Relaxed structures: R-3m Ba3V2O8(0001) on R-3c Al2O3(0001)

3 cells of Ba3V2O8(0001) on 4 of Al2O3(0001), with [10-10] along [1-210]; the film is strained by −4.6% and −4.6% in the plane and +3.9% along its normal. The learned potential PET-MAD placed the film on the substrate, for up to three pairs of terminations. DFT then relaxed up to 6 Å on each side of the interface, with the rest of the substrate held and the rest of the film rigid, and the same atoms of each slab alone.

The strained slab of R-3m Ba3V2O8(0001) alone (27 Ba, 72 O and 18 V atoms), relaxed in r2SCAN+rVV10:
117
Lattice="9.4981 0 0 -4.7491 8.2256 0 0 0 33.6" pbc="T T F"
Ba 2.376 1.371 6.749
Ba -2.373 4.113 6.749
Ba 2.376 6.855 6.749
O -0.002 0.017 7.239
O 7.14 1.364 7.242
O -0.013 2.732 7.24
O 4.747 2.759 7.239
O 2.391 4.106 7.243
O -0.002 5.501 7.239
O 4.736 5.474 7.24
O -2.358 6.848 7.242
O -0.013 8.216 7.241
V -0.79 1.371 7.885
V 3.959 4.113 7.885
V -0.79 6.855 7.886
O 2.377 1.371 9.295
O -2.373 4.113 9.295
O 2.376 6.855 9.295
Ba 5.541 1.373 9.427
Ba 0.791 4.114 9.427
Ba -3.958 6.856 9.427
O -0.789 1.37 9.605
O 3.961 4.112 9.605
O -0.789 6.852 9.605
V 2.375 1.372 11.018
V -2.374 4.114 11.018
V 2.375 6.856 11.018
O 3.938 1.425 11.661
O 1.547 2.699 11.661
O 6.389 2.733 11.661
O -0.811 4.167 11.661
O 6.296 5.441 11.661
O 1.64 5.475 11.661
O 3.938 6.909 11.661
O -3.109 8.217 11.661
O 1.547 8.183 11.661
Ba -0.79 1.371 12.258
Ba 3.959 4.113 12.258
Ba -0.79 6.855 12.258
Ba 5.541 1.37 13.975
Ba 0.792 4.112 13.975
Ba -3.957 6.854 13.975
O 3.204 0.045 14.571
O 7.858 0.012 14.571
O 0.811 1.318 14.572
O -1.545 2.787 14.571
O 3.109 2.754 14.571
O 5.561 4.06 14.572
O -1.64 5.495 14.571
O 3.204 5.529 14.571
O 0.811 6.802 14.572
V 2.376 1.371 15.223
V -2.374 4.113 15.223
V 2.376 6.855 15.223
O 5.542 1.371 16.66
O 0.792 4.113 16.66
O -3.957 6.855 16.66
Ba -0.791 1.371 16.801
Ba 3.958 4.113 16.801
Ba -0.791 6.855 16.801
O 2.376 1.37 16.943
O -2.373 4.112 16.943
O 2.376 6.853 16.943
V 5.541 1.372 18.378
V 0.792 4.114 18.378
V -3.957 6.856 18.378
O 7.104 1.425 19.03
O 0.057 2.733 19.03
O 4.713 2.699 19.03
O 2.355 4.167 19.03
O -0.036 5.441 19.03
O 4.806 5.475 19.03
O -2.394 6.909 19.03
O 0.057 8.217 19.03
O 4.713 8.183 19.03
Ba 2.376 1.371 19.628
Ba -2.373 4.113 19.628
Ba 2.376 6.855 19.628
Ba -0.791 1.37 21.344
Ba 3.958 4.112 21.344
Ba -0.791 6.854 21.344
O 1.526 0.012 21.941
O 6.37 0.045 21.94
O 3.978 1.318 21.942
O 1.621 2.787 21.94
O 6.275 2.754 21.941
O -0.772 4.06 21.942
O -3.128 5.529 21.94
O 1.526 5.495 21.941
O 3.978 6.802 21.942
V 5.542 1.371 22.583
V 0.793 4.113 22.583
V -3.956 6.855 22.583
O 8.699 1.379 23.982
O 3.95 4.121 23.982
O -0.799 6.863 23.982
Ba 2.378 1.369 24.178
Ba -2.371 4.111 24.178
Ba 2.378 6.853 24.178
O 5.538 1.371 24.304
O 0.789 4.113 24.304
O 5.538 6.855 24.304
V -0.792 1.374 25.703
V 3.957 4.116 25.703
V -0.792 6.858 25.703
O 7.941 0.005 26.339
O 0.775 1.391 26.339
O 3.192 2.747 26.339
O 7.905 2.719 26.346
O 5.524 4.133 26.339
O -1.557 5.489 26.339
O 3.156 5.461 26.346
O 0.775 6.874 26.339
O -1.593 8.203 26.346
Ba 5.541 1.373 26.862
Ba 0.792 4.115 26.862
Ba -3.957 6.857 26.862
